Relaxed structures from a DFT study of a regular O atom near the interface of amorphous Al2O3 on β-Ga2O3(-201)

They can include metastable forms and reference structures, such as a clean host or a free molecule. Learned potentials proposed many of the starting structures, and made any amorphous part.

A reaction's end (Al48Ga60HO162, charge +1), relaxed in r2SCAN:
271
Lattice="10.5862 0 0 0.3246 10.5813 0 0 0 25.3893" pbc="T T T"
Al 4.892 1.065 0.024
Al 0.46 9.93 0.028
Ga 5.971 8.65 0.135
Ga 3.659 6.645 0.236
Ga 9.853 2.218 0.348
Ga 7.805 0.122 0.372
Ga 1.652 4.244 0.452
O 3.338 4.858 0.841
O 5.427 6.926 0.79
O 7.612 9.052 1.027
O 0.936 2.675 1.075
O 0.384 5.527 1.082
O 8.388 6.114 1.147
O 4.794 9.971 1.118
O 9.571 0.455 1.165
O 6.515 1.34 1.249
O 8.584 3.343 1.205
O 6.141 4.042 1.215
O 3.877 1.931 1.282
O 2.598 7.705 1.279
O 10.49 8.501 1.3
O 1.86 10.444 1.295
Ga 4.29 3.761 2.106
Ga 6.394 5.869 2.056
Ga 2.048 1.603 2.228
Ga 8.673 8.023 2.197
Ga 3.207 9.275 2.168
Ga 1.028 7.195 2.251
Ga 7.184 2.88 2.502
Ga 9.32 4.989 2.472
Ga 5.016 0.759 2.57
Ga 10.823 10.105 2.628
O 2.705 3.209 3.161
O 4.891 5.297 3.164
O 7.1 7.332 3.154
O 3.276 0.37 3.328
O 9.866 6.729 3.259
O 5.473 2.5 3.38
O 7.651 4.606 3.355
O 2.035 6.027 3.424
O 4.274 8.171 3.414
O 1.478 8.839 3.404
O 0.594 1.08 3.469
O 8.3 1.742 3.538
O 10.46 3.905 3.482
O 9.246 9.439 3.453
O 6.451 10.206 3.548
Ga 3.74 6.492 3.984
Ga 9.969 2.256 4.147
Ga 1.592 4.357 4.058
Ga 5.97 8.489 4.051
Ga 7.786 0.086 4.171
Ga 9.732 6.889 5.143
Ga 3.165 0.512 5.199
Ga 5.36 2.643 5.247
Ga 7.544 4.764 5.219
Ga 1.36 8.955 5.253
O 4.88 0.94 5.717
O 7.073 3.068 5.739
O 9.258 5.198 5.7
O 0.835 7.275 5.73
O 3.051 9.413 5.754
O 4.197 3.843 5.947
O 1.456 4.48 5.918
O 6.388 5.96 5.938
O 3.639 6.601 5.877
O 8.58 8.061 5.943
O 5.84 8.693 5.918
O 7.675 0.262 6.001
O 2.033 1.719 5.964
O 9.848 2.389 5.985
O 10.77 10.17 5.973
Ga 0.482 1.134 6.994
Ga 8.091 2.025 7.026
Ga 2.652 3.255 6.982
Ga 10.27 4.144 6.988
Ga 4.833 5.38 6.955
Ga 1.878 6.234 6.962
Ga 7.035 7.483 6.975
Ga 4.079 8.345 6.964
Ga 9.217 9.587 6.997
Ga 6.24 10.474 6.99
O 9.306 0.778 8.007
O 6.525 1.446 8
O 0.898 2.901 7.992
O 8.714 3.575 8.004
O 3.081 5.017 7.985
O 0.329 5.661 7.995
O 5.263 7.114 7.983
O 2.507 7.774 7.963
O 7.448 9.228 7.995
O 4.697 9.888 7.984
O 1.531 0.058 8.209
O 3.71 2.184 8.197
O 5.883 4.311 8.201
O 8.077 6.414 8.206
O 10.26 8.517 8.211
Ga 3.224 0.505 8.771
Ga 5.385 2.644 8.798
Ga 7.562 4.757 8.811
Ga 9.765 6.846 8.801
Ga 1.368 8.959 8.78
Ga 9.193 0.908 9.87
Ga 0.783 3.043 9.859
Ga 2.972 5.149 9.861
Ga 5.167 7.248 9.855
Ga 7.344 9.36 9.864
O 0.307 1.352 10.404
O 2.488 3.462 10.398
O 4.668 5.576 10.428
O 6.862 7.676 10.418
O 9.039 9.802 10.412
O 3.117 0.638 10.625
O 8.032 2.115 10.623
O 10.207 4.242 10.62
O 3.998 8.441 10.607
O 1.25 9.091 10.634
O 6.181 10.573 10.604
O 5.288 2.771 10.655
O 7.465 4.891 10.672
O 1.818 6.341 10.652
O 9.661 6.987 10.661
Ga 1.351 0.279 11.632
Ga 6.479 1.527 11.643
Ga 4.638 9.982 11.621
Ga 3.528 2.409 11.665
Ga 8.664 3.656 11.656
Ga 5.694 4.528 11.711
Ga 0.255 5.763 11.682
Ga 7.887 6.628 11.716
Ga 2.452 7.87 11.657
Ga 10.083 8.734 11.669
O 1.984 1.806 12.641
O 10.704 10.286 12.631
O 4.735 1.171 12.71
O 6.93 3.296 12.733
O 4.126 3.953 12.667
O 6.319 6.066 12.704
O 8.525 8.173 12.663
O 2.878 9.61 12.662
O 7.519 0.449 12.832
O 9.712 2.583 12.831
O 1.297 4.678 12.845
O 9.117 5.408 12.774
O 0.687 7.532 12.777
O 5.678 8.91 12.825
O 3.461 6.843 12.939
Ga 9.217 0.904 13.348
Ga 0.821 3.001 13.391
Ga 7.362 9.353 13.404
Ga 2.964 5.15 13.453
Ga 5.156 7.271 13.465
Al 2.804 9.734 14.431
Al 4.679 1.212 14.514
Al 6.89 3.381 14.529
Al 9.147 5.484 14.6
Al 0.576 7.637 14.591
O 4.461 10.154 14.942
O 6.308 1.761 15.004
O 1.306 0.241 15.148
O 8.546 3.862 15.094
O 0.199 5.969 15.113
O 2.182 8.232 15.148
O 9.091 0.99 15.187
O 0.746 2.912 15.22
O 5.673 4.532 15.204
O 7.27 9.492 15.245
O 2.886 5.046 15.262
O 8.023 6.672 15.311
O 5.338 7.374 15.31
O 3.536 2.309 15.352
O 10.002 8.753 15.383
Al 6.441 6.072 15.918
Al 1.87 1.713 16.003
Al 7.32 0.659 16.1
Al 4.075 3.898 16.088
Al 9.656 2.72 16.216
Al 5.574 9.054 16.159
Al 10.507 10.348 16.169
Al 1.373 5.157 16.44
Al 8.476 8.294 16.408
Al 2.367 8.308 16.949
O 5.671 0.128 17.069
O 0.123 1.366 17.124
O 7.987 2.213 17.118
O 10.492 4.172 17.182
O 8.747 10.184 17.216
O 1.53 6.784 17.338
O 6.766 8.074 17.322
O 3.97 9.053 17.264
O 2.665 4.179 17.434
O 6.94 5.242 17.392
O 2.624 1.038 17.546
O 1.054 9.439 17.456
O 5.111 3.506 17.657
O 9.33 7.191 17.686
Al 4.116 0.151 17.915
Al 6.981 3.403 18.098
Al 1.099 0.416 18.275
Al 8.226 5.944 18.344
Al 3.836 4.113 18.713
Al 0.342 7.436 18.657
Al 7.809 0.582 18.779
Al 10.235 4.115 18.913
O 8.481 4.261 18.989
Al 6.663 8.282 19.089
O 6.621 1.932 19.21
O 10.74 5.757 19.538
O 2.138 7.904 19.636
O 4.387 0.444 19.677
O 4.219 5.543 19.677
O 7.517 6.821 19.704
O 4.962 8.322 19.711
O 7.563 9.658 19.68
O 9.163 0.708 19.861
O 0.486 2.889 19.864
O 10.319 8.587 19.912
O 1.188 0.179 19.951
O 3.519 2.95 20.012
Al 3.641 7.16 20.108
Al 5.21 2.068 20.319
Al 1.964 3.096 20.809
Al 1.248 9.106 20.833
Al 9.07 9.629 20.828
Al 4.445 9.688 20.771
Al 10.545 1.285 20.87
O 5.848 3.693 21.041
Al 0.375 5.857 21.278
Al 5.063 5.289 21.355
Al 8.022 6.518 21.371
O 1.707 4.687 21.669
O 9.294 5.277 21.821
O 4.109 6.859 21.81
O 2.945 9.439 21.757
O 1.63 1.843 21.948
O 8.647 8.066 21.919
O 10.614 10.261 21.905
O 0.933 7.359 22.001
O 5.287 1.473 22.073
O 6.443 6.247 22.055
O 5.558 9.325 22.095
O 9.556 2.235 22.24
O 7.829 0.031 22.265
Al 6.191 0.071 22.741
Al 5.674 3.175 22.827
O 4.335 4.43 22.823
Al 5.518 7.635 22.821
Al 8.969 3.783 22.87
Al 9.269 0.655 23.188
H 3.749 0.935 23.173
Al 2.684 4.797 23.175
O 7.287 3.792 23.501
Al 3.136 9.357 23.522
Al 1.666 1.809 23.665
Al 0.996 7.395 23.732
Al 8.638 8.279 23.67
O 3.186 0.618 23.927
O 6.933 7.942 24.001
O 2.065 3.447 24.157
O 2.217 6.168 24.217
O 9.89 7.057 24.238
O 4.304 8.173 24.193
O 1.566 8.982 24.258
O 0.265 1.012 24.362
O 9.82 4.171 24.395
O 9.421 9.726 24.375
O 5.449 2.474 24.48
O 6.292 10.482 24.501
O 8.276 1.645 24.645
Al 7.027 3.048 25.188
Al 9.601 5.674 25.285

A reaction's end (Al48Ga60HO162, charge +1), relaxed in r2SCAN:
271
Lattice="10.5862 0 0 0.3246 10.5813 0 0 0 25.3893" pbc="T T T"
Al 0.465 9.948 0.032
Ga 5.968 8.677 0.141
Ga 3.672 6.662 0.234
Ga 7.842 0.148 0.43
Ga 9.882 2.261 0.351
Ga 1.687 4.242 0.468
O 3.377 4.862 0.824
O 5.45 6.939 0.773
O 7.615 9.073 1.02
O 0.98 2.672 1.087
O 0.403 5.525 1.085
O 4.765 9.968 1.099
O 9.598 0.474 1.172
O 3.886 1.924 1.245
O 6.187 4.028 1.187
O 8.391 6.137 1.16
O 6.653 1.44 1.258
O 2.606 7.708 1.282
O 10.492 8.504 1.302
O 1.858 10.442 1.308
O 8.757 3.391 1.357
Ga 6.446 5.886 2.034
Ga 4.337 3.774 2.103
Ga 2.073 1.607 2.245
Ga 8.691 8.027 2.193
Ga 3.209 9.283 2.18
Ga 1.039 7.195 2.255
Ga 5.062 0.798 2.451
Ga 7.259 2.902 2.517
Ga 9.368 4.955 2.481
Ga 10.843 10.114 2.634
O 4.932 5.32 3.138
O 7.115 7.364 3.147
O 2.753 3.22 3.158
O 3.315 0.39 3.305
O 5.5 2.523 3.35
O 9.891 6.724 3.26
O 7.667 4.638 3.366
O 2.073 6.034 3.424
O 4.291 8.189 3.41
O 1.491 8.839 3.408
O 9.257 9.452 3.448
O 0.627 1.079 3.487
O 10.516 3.921 3.544
O 6.464 10.249 3.502
O 8.335 1.759 3.587
Ga 3.778 6.504 3.973
Ga 5.987 8.533 4.027
Ga 1.648 4.365 4.075
Ga 7.796 0.101 4.167
Ga 10.012 2.265 4.163
Ga 9.754 6.887 5.14
Ga 3.192 0.524 5.171
Ga 5.377 2.649 5.217
Ga 7.562 4.772 5.223
Ga 1.38 8.959 5.257
O 4.899 0.953 5.714
O 7.082 3.078 5.746
O 9.273 5.205 5.72
O 0.854 7.278 5.735
O 3.071 9.429 5.746
O 4.219 3.848 5.94
O 1.488 4.489 5.934
O 6.406 5.968 5.943
O 3.664 6.61 5.871
O 8.604 8.062 5.944
O 5.862 8.711 5.902
O 7.687 0.262 6.001
O 2.058 1.722 5.963
O 9.871 2.394 6.003
O 10.789 10.173 5.978
Ga 0.503 1.137 6.994
Ga 8.107 2.029 7.023
Ga 2.677 3.256 6.981
Ga 10.289 4.146 6.995
Ga 4.851 5.386 6.95
Ga 1.898 6.237 6.963
Ga 7.053 7.491 6.965
Ga 4.098 8.354 6.95
Ga 9.233 9.591 6.993
Ga 6.256 10.483 6.983
O 9.318 0.778 8.008
O 6.545 1.447 8.007
O 0.919 2.903 7.997
O 8.73 3.576 8.014
O 3.105 5.024 7.987
O 0.349 5.663 8.005
O 5.279 7.125 7.977
O 2.526 7.782 7.957
O 7.46 9.23 7.993
O 4.715 9.893 7.981
O 1.544 0.064 8.215
O 3.725 2.191 8.204
O 5.894 4.32 8.207
O 8.086 6.423 8.212
O 10.272 8.522 8.217
Ga 3.24 0.508 8.766
Ga 5.403 2.648 8.794
Ga 7.576 4.763 8.809
Ga 9.778 6.849 8.797
Ga 1.382 8.962 8.777
Ga 5.173 7.251 9.846
Ga 9.198 0.908 9.866
Ga 0.791 3.042 9.859
Ga 2.981 5.15 9.858
Ga 7.35 9.359 9.857
O 0.309 1.355 10.412
O 2.493 3.466 10.406
O 4.673 5.583 10.434
O 6.864 7.68 10.426
O 9.04 9.805 10.418
O 3.122 0.639 10.625
O 8.039 2.112 10.63
O 10.214 4.238 10.627
O 4.003 8.44 10.608
O 1.254 9.091 10.634
O 6.187 10.571 10.606
O 5.295 2.772 10.655
O 7.471 4.891 10.674
O 1.825 6.338 10.654
O 9.665 6.986 10.662
Ga 1.354 0.278 11.63
Ga 6.483 1.525 11.641
Ga 4.641 9.981 11.617
Ga 3.533 2.408 11.663
Ga 8.668 3.655 11.656
Ga 5.698 4.527 11.707
Ga 0.259 5.761 11.68
Ga 7.89 6.625 11.713
Ga 2.456 7.87 11.652
Ga 10.085 8.732 11.665
O 1.989 1.804 12.647
O 10.707 10.282 12.635
O 4.736 1.169 12.711
O 6.93 3.293 12.735
O 4.131 3.952 12.672
O 6.324 6.061 12.711
O 8.529 8.168 12.668
O 2.878 9.608 12.663
O 7.517 0.45 12.841
O 9.711 2.584 12.842
O 9.115 5.404 12.778
O 0.685 7.528 12.775
O 5.675 8.912 12.831
O 1.296 4.678 12.852
O 3.459 6.846 12.942
Ga 9.218 0.901 13.346
Ga 0.823 3 13.392
Ga 2.965 5.15 13.448
Ga 7.363 9.35 13.399
Ga 5.157 7.268 13.457
Al 2.794 9.729 14.429
Al 4.67 1.207 14.51
Al 6.881 3.373 14.527
Al 9.136 5.476 14.6
Al 0.563 7.632 14.584
O 4.451 10.151 14.947
O 6.297 1.756 15.011
O 8.532 3.855 15.106
O 0.187 5.965 15.116
O 2.167 8.228 15.146
O 1.297 0.236 15.153
O 9.083 0.988 15.19
O 0.741 2.914 15.226
O 5.664 4.521 15.214
O 7.261 9.487 15.244
O 2.879 5.046 15.26
O 8.015 6.664 15.318
O 5.331 7.368 15.308
O 3.527 2.301 15.356
O 9.992 8.746 15.384
Al 6.43 6.066 15.916
Al 1.859 1.709 16.007
Al 7.312 0.647 16.094
Al 4.061 3.893 16.078
Al 9.649 2.713 16.218
Al 5.565 9.045 16.152
Al 10.498 10.343 16.168
Al 1.351 5.151 16.431
Al 8.467 8.287 16.408
Al 2.346 8.3 16.944
O 5.659 0.116 17.078
O 0.112 1.362 17.127
O 7.975 2.196 17.136
O 10.471 4.168 17.19
O 8.738 10.176 17.214
O 1.516 6.775 17.345
O 6.757 8.069 17.322
O 3.95 9.041 17.256
O 2.637 4.165 17.422
O 6.92 5.241 17.399
O 1.038 9.434 17.46
O 2.608 1.03 17.552
O 5.089 3.498 17.672
O 9.314 7.189 17.697
Al 4.095 0.132 17.904
Al 6.972 3.409 18.088
Al 1.08 0.41 18.282
Al 8.204 5.95 18.356
Al 3.797 4.116 18.699
Al 0.327 7.436 18.667
Al 7.801 0.59 18.765
Al 10.212 4.117 18.92
O 8.456 4.263 18.996
Al 6.649 8.291 19.086
O 6.603 1.941 19.217
O 10.713 5.757 19.554
O 2.115 7.906 19.636
O 4.36 0.442 19.677
O 4.204 5.534 19.665
O 7.491 6.826 19.719
O 4.936 8.322 19.679
O 7.547 9.668 19.677
O 9.147 0.715 19.857
O 0.462 2.89 19.873
O 10.3 8.591 19.919
O 1.168 0.178 19.959
O 3.485 2.956 20.007
Al 3.62 7.157 20.082
Al 5.155 2.088 20.238
Al 1.929 3.098 20.828
Al 9.055 9.643 20.827
Al 4.403 9.664 20.757
Al 10.523 1.289 20.881
Al 1.228 9.104 20.852
O 5.793 3.648 21.087
Al 5.028 5.301 21.343
Al 0.339 5.855 21.297
Al 7.997 6.533 21.391
O 1.679 4.688 21.679
O 9.254 5.279 21.846
O 4.097 6.87 21.776
O 2.924 9.445 21.77
O 8.622 8.087 21.932
O 10.581 10.269 21.908
O 1.635 1.838 21.963
O 0.904 7.36 22.007
O 5.171 1.406 22.06
O 6.418 6.227 22.073
O 5.545 9.3 22.055
O 9.53 2.245 22.238
O 7.795 0.09 22.261
H 4.277 1.263 22.443
O 4.302 4.481 22.833
Al 5.476 7.629 22.825
Al 6.519 10.537 22.795
Al 5.647 3.282 22.884
Al 8.934 3.772 22.908
Al 9.261 0.675 23.207
Al 2.637 4.786 23.197
O 7.245 3.761 23.558
Al 3.111 9.421 23.558
Al 1.733 1.744 23.693
Al 0.984 7.395 23.742
Al 8.64 8.275 23.694
O 3.123 0.575 24.043
O 6.913 7.994 23.976
O 2.073 3.421 24.167
O 2.191 6.162 24.225
O 9.874 7.044 24.246
O 4.273 8.17 24.178
O 1.534 8.981 24.259
O 0.249 1.03 24.358
O 5.33 2.422 24.423
O 9.807 4.158 24.413
O 9.402 9.742 24.376
O 6.203 10.496 24.515
O 8.275 1.667 24.669
Al 4.523 0.978 25.196
Al 6.886 2.889 25.218
Al 9.598 5.661 25.309

A reaction's end (Al48Ga60HO162, charge +1), relaxed in r2SCAN:
271
Lattice="10.5862 0 0 0.3246 10.5813 0 0 0 25.3893" pbc="T T T"
Al 0.463 9.922 0.03
Ga 5.965 8.636 0.135
Ga 3.653 6.651 0.223
Ga 9.89 2.225 0.323
Ga 1.671 4.233 0.437
Ga 7.838 0.158 0.46
O 3.357 4.851 0.834
O 5.432 6.92 0.777
O 7.591 9.077 1.022
O 0.948 2.681 1.096
O 0.389 5.518 1.081
O 8.391 6.119 1.147
O 4.758 9.936 1.085
O 9.599 0.474 1.183
O 3.859 1.904 1.239
O 8.608 3.361 1.197
O 6.148 4.055 1.203
O 6.645 1.387 1.344
O 2.598 7.696 1.287
O 10.481 8.496 1.313
O 1.852 10.431 1.317
Ga 4.307 3.777 2.118
Ga 6.408 5.88 2.053
Ga 2.057 1.601 2.242
Ga 8.679 8.034 2.191
Ga 3.189 9.265 2.204
Ga 1.028 7.188 2.252
Ga 5.077 0.793 2.468
Ga 7.22 2.873 2.54
Ga 9.342 4.994 2.476
Ga 10.837 10.11 2.64
O 7.105 7.351 3.142
O 2.729 3.211 3.158
O 4.909 5.313 3.162
O 3.318 0.377 3.299
O 9.874 6.73 3.263
O 5.466 2.53 3.363
O 7.666 4.612 3.353
O 2.05 6.027 3.425
O 4.285 8.174 3.413
O 1.486 8.835 3.415
O 9.245 9.452 3.445
O 0.623 1.076 3.491
O 10.48 3.908 3.488
O 6.452 10.229 3.527
O 8.337 1.757 3.581
Ga 3.753 6.498 3.988
Ga 5.979 8.514 4.043
Ga 1.613 4.359 4.061
Ga 7.787 0.098 4.171
Ga 10.006 2.26 4.169
Ga 9.744 6.891 5.149
Ga 3.186 0.52 5.17
Ga 5.362 2.651 5.236
Ga 7.555 4.768 5.223
Ga 1.373 8.96 5.267
O 4.893 0.949 5.715
O 7.077 3.072 5.734
O 9.27 5.199 5.701
O 0.847 7.277 5.732
O 3.068 9.425 5.743
O 4.205 3.853 5.943
O 1.469 4.483 5.92
O 6.399 5.967 5.936
O 3.651 6.609 5.877
O 8.592 8.066 5.942
O 5.853 8.703 5.911
O 7.682 0.265 6.002
O 2.051 1.72 5.959
O 9.867 2.396 6
O 10.779 10.176 5.975
Ga 0.498 1.138 6.998
Ga 8.099 2.03 7.027
Ga 2.665 3.257 6.981
Ga 10.282 4.147 6.995
Ga 4.843 5.387 6.956
Ga 1.889 6.237 6.966
Ga 7.045 7.49 6.972
Ga 4.09 8.355 6.96
Ga 9.226 9.594 6.999
Ga 6.25 10.484 6.99
O 9.314 0.782 8.008
O 6.536 1.452 8.002
O 0.913 2.904 7.995
O 8.721 3.58 8.005
O 3.092 5.024 7.986
O 0.339 5.666 7.997
O 5.273 7.122 7.98
O 2.517 7.784 7.957
O 7.456 9.232 7.995
O 4.708 9.894 7.982
O 1.542 0.061 8.209
O 3.721 2.189 8.197
O 5.892 4.317 8.2
O 8.086 6.419 8.204
O 10.27 8.521 8.211
Ga 3.235 0.51 8.77
Ga 5.395 2.65 8.799
Ga 7.569 4.764 8.812
Ga 9.773 6.851 8.802
Ga 1.377 8.964 8.783
Ga 9.198 0.912 9.871
Ga 0.791 3.046 9.862
Ga 2.979 5.154 9.863
Ga 5.173 7.253 9.854
Ga 7.35 9.364 9.864
O 0.314 1.355 10.403
O 2.496 3.467 10.4
O 4.676 5.582 10.427
O 6.868 7.681 10.418
O 9.045 9.806 10.412
O 3.122 0.642 10.625
O 8.037 2.119 10.624
O 10.213 4.245 10.621
O 4.004 8.445 10.608
O 1.256 9.095 10.636
O 6.186 10.578 10.603
O 5.294 2.776 10.656
O 7.47 4.897 10.673
O 1.824 6.346 10.652
O 9.666 6.992 10.661
Ga 1.356 0.283 11.633
Ga 6.484 1.531 11.644
Ga 4.643 9.986 11.622
Ga 3.534 2.414 11.666
Ga 8.669 3.661 11.657
Ga 5.699 4.532 11.713
Ga 0.26 5.768 11.683
Ga 7.892 6.633 11.716
Ga 2.457 7.875 11.659
Ga 10.087 8.739 11.67
O 1.989 1.811 12.641
O 10.709 10.29 12.632
O 4.738 1.174 12.71
O 6.933 3.3 12.733
O 4.13 3.959 12.668
O 6.324 6.07 12.706
O 8.529 8.177 12.665
O 2.882 9.614 12.664
O 7.523 0.452 12.832
O 9.716 2.585 12.83
O 1.302 4.682 12.846
O 9.121 5.415 12.772
O 0.689 7.536 12.778
O 5.684 8.914 12.826
O 3.465 6.847 12.941
Ga 9.22 0.907 13.349
Ga 0.825 3.005 13.391
Ga 7.367 9.357 13.411
Ga 2.968 5.154 13.456
Ga 5.16 7.276 13.466
Al 2.804 9.737 14.433
Al 4.678 1.213 14.514
Al 6.892 3.382 14.531
Al 9.147 5.491 14.598
Al 0.573 7.641 14.593
O 4.462 10.156 14.942
O 6.307 1.762 15.001
O 1.307 0.246 15.15
O 8.549 3.869 15.083
O 0.198 5.973 15.113
O 2.179 8.236 15.15
O 9.093 0.987 15.187
O 0.747 2.917 15.22
O 5.673 4.532 15.207
O 2.887 5.048 15.266
O 8.022 6.677 15.315
O 5.339 7.377 15.312
O 7.271 9.495 15.252
O 3.536 2.31 15.354
O 9.999 8.755 15.391
Al 6.439 6.073 15.917
Al 1.869 1.719 16.008
Al 7.32 0.67 16.106
Al 4.074 3.897 16.092
Al 9.653 2.728 16.212
Al 5.571 9.058 16.162
Al 10.51 10.353 16.168
Al 1.37 5.157 16.44
Al 8.472 8.294 16.416
Al 2.359 8.312 16.951
O 5.665 0.132 17.072
O 0.12 1.372 17.125
O 7.987 2.237 17.091
O 10.49 4.174 17.181
O 8.739 10.194 17.228
O 1.526 6.784 17.339
O 6.759 8.078 17.331
O 3.962 9.059 17.262
O 2.659 4.17 17.434
O 6.936 5.244 17.392
O 1.05 9.448 17.454
O 2.62 1.044 17.553
O 5.107 3.504 17.663
O 9.323 7.19 17.698
Al 4.111 0.155 17.918
Al 6.986 3.406 18.088
Al 1.092 0.42 18.278
Al 8.216 5.944 18.352
Al 3.826 4.107 18.717
Al 0.34 7.425 18.668
Al 7.806 0.555 18.796
Al 10.233 4.106 18.911
O 8.479 4.261 18.987
Al 6.637 8.275 19.099
O 6.635 1.926 19.191
O 10.74 5.744 19.544
O 2.117 7.904 19.628
O 4.383 0.451 19.684
O 4.196 5.549 19.665
O 7.488 6.808 19.715
O 4.927 8.327 19.701
O 7.55 9.642 19.698
O 9.151 0.688 19.884
O 0.479 2.878 19.865
O 10.309 8.578 19.915
O 1.179 0.169 19.951
O 3.527 2.948 20.027
Al 3.616 7.16 20.098
Al 5.235 2.074 20.299
Al 1.96 3.064 20.816
Al 1.235 9.098 20.841
Al 9.067 9.602 20.84
Al 4.387 9.694 20.765
Al 10.539 1.271 20.889
O 5.87 3.75 20.987
Al 5.048 5.313 21.338
Al 0.37 5.824 21.285
Al 8.007 6.498 21.38
O 1.708 4.656 21.678
O 9.28 5.249 21.823
O 4.09 6.85 21.8
O 2.909 9.424 21.767
O 8.654 8.033 21.919
O 10.61 10.24 21.917
O 5.462 1.527 22.028
O 1.588 1.82 21.953
O 0.925 7.325 21.998
O 6.427 6.252 22.082
O 5.525 9.309 22.054
O 9.508 2.209 22.239
O 8.156 10.526 22.311
Al 6.168 0.029 22.681
Al 5.731 3.213 22.747
O 4.358 4.41 22.825
Al 5.482 7.645 22.815
Al 8.97 3.763 22.877
Al 9.266 0.635 23.206
Al 2.691 4.75 23.179
O 7.284 3.782 23.54
Al 3.096 9.398 23.545
Al 1.737 1.719 23.67
Al 0.985 7.365 23.726
Al 8.634 8.308 23.66
O 6.911 8.015 23.983
O 3.045 0.523 24.108
O 2.102 3.391 24.162
O 2.204 6.125 24.218
O 9.87 7.05 24.233
O 4.276 8.167 24.187
H 5.965 1.555 24.296
O 1.53 8.943 24.267
O 5.836 -0.001 24.447
O 0.244 1.026 24.36
O 9.826 4.158 24.397
O 9.424 9.727 24.409
O 5.477 2.403 24.489
O 8.249 1.638 24.659
Al 4.384 0.835 25.264
Al 7.099 3.084 25.282
Al 9.605 5.67 25.286
